Relaxed surfaces of LiScTe2 (R-3m)

Miller indices refer to the conventional cell with roughly a = 4.1 Å, c = 20.5 Å. A slab's termination, or an adsorbate's site, needn't be the most stable one. Unless it was free, the lattice is the bulk crystal's, which may come from another functional.

A (10-14) slab (3 Li, 3 Sc and 6 Te atoms), relaxed in r2SCAN+rVV10:
12
Lattice="4.1446 0 0 0 8.418 0 0 0 20.8559" pbc="T T F"
Te 0 4.475 7.295
Te 0 0.048 7.475
Li 2.072 2.416 7.476
Sc 2.072 6.404 7.733
Te 2.072 2.198 10.314
Sc 0 0.128 10.428
Li 0 4.337 10.428
Te 2.072 6.475 10.542
Sc 2.072 2.269 13.123
Te 0 0.208 13.381
Li 2.072 6.258 13.379
Te 0 4.199 13.561

A (10-14) slab with CO added as an adsorbate (1 C, 6 Li, 1 O, 6 Sc and 12 Te atoms), relaxed in r2SCAN+rVV10 with the first 16 atoms held:
26
Lattice="8.2893 0 0 0 8.418 0 0 0 20.8559" pbc="T T F"
Te 0 4.475 6.045
Te 4.145 4.475 6.045
Te 0 0.048 6.225
Te 4.145 0.048 6.225
Li 2.072 2.416 6.226
Li 6.217 2.416 6.226
Sc 2.072 6.404 6.483
Sc 6.217 6.404 6.483
Te 2.072 2.198 9.064
Te 6.217 2.198 9.064
Sc 0 0.128 9.178
Sc 4.145 0.128 9.178
Li 0 4.337 9.178
Li 4.145 4.337 9.178
Te 2.072 6.475 9.292
Te 6.217 6.475 9.292
Sc 2.07 2.281 11.911
Sc 6.217 2.263 11.867
Te 4.162 0.194 12.134
Te 8.273 0.194 12.134
Li 2.076 6.238 12.118
Li 6.216 6.282 12.144
Te 4.158 4.201 12.348
Te 8.276 4.203 12.348
C 2.08 2.034 14.227
O 2.085 1.924 15.352

A (10-14) slab with CO added as an adsorbate (1 C, 6 Li, 1 O, 6 Sc and 12 Te atoms), relaxed in r2SCAN+rVV10 with the first 16 atoms held:
26
Lattice="8.2893 0 0 0 8.418 0 0 0 20.8559" pbc="T T F"
Te 0 4.475 6.045
Te 4.145 4.475 6.045
Te 0 0.048 6.225
Te 4.145 0.048 6.225
Li 2.072 2.416 6.226
Li 6.217 2.416 6.226
Sc 2.072 6.404 6.483
Sc 6.217 6.404 6.483
Te 2.072 2.198 9.064
Te 6.217 2.198 9.064
Sc 0 0.128 9.178
Sc 4.145 0.128 9.178
Li 0 4.337 9.178
Li 4.145 4.337 9.178
Te 2.072 6.475 9.292
Te 6.217 6.475 9.292
Sc 2.072 2.271 11.867
Sc 6.218 2.264 11.868
Te 4.15 0.209 12.127
Te 8.286 0.208 12.127
Li 6.213 6.248 12.116
Li 2.072 6.256 12.173
Te 4.151 4.186 12.321
Te 8.284 4.189 12.322
C 2.071 6.463 14.323
O 2.071 6.547 15.446

A (10-14) slab with CO added as an adsorbate (1 C, 6 Li, 1 O, 6 Sc and 12 Te atoms), relaxed in r2SCAN+rVV10 with the first 16 atoms held:
26
Lattice="8.2893 0 0 0 8.418 0 0 0 20.8559" pbc="T T F"
Te 0 4.475 6.045
Te 4.145 4.475 6.045
Te 0 0.048 6.225
Te 4.145 0.048 6.225
Li 2.072 2.416 6.226
Li 6.217 2.416 6.226
Sc 2.072 6.404 6.483
Sc 6.217 6.404 6.483
Te 2.072 2.198 9.064
Te 6.217 2.198 9.064
Sc 0 0.128 9.178
Sc 4.145 0.128 9.178
Li 0 4.337 9.178
Li 4.145 4.337 9.178
Te 2.072 6.475 9.292
Te 6.217 6.475 9.292
Sc 2.072 2.266 11.923
Sc 6.217 2.269 11.858
Te 4.159 0.194 12.12
Te 8.275 0.194 12.121
Li 2.072 6.247 12.1
Li 6.217 6.27 12.108
Te 4.155 4.208 12.293
Te 8.279 4.208 12.293
O 2.073 2.056 14.428
C 2.074 1.98 15.556
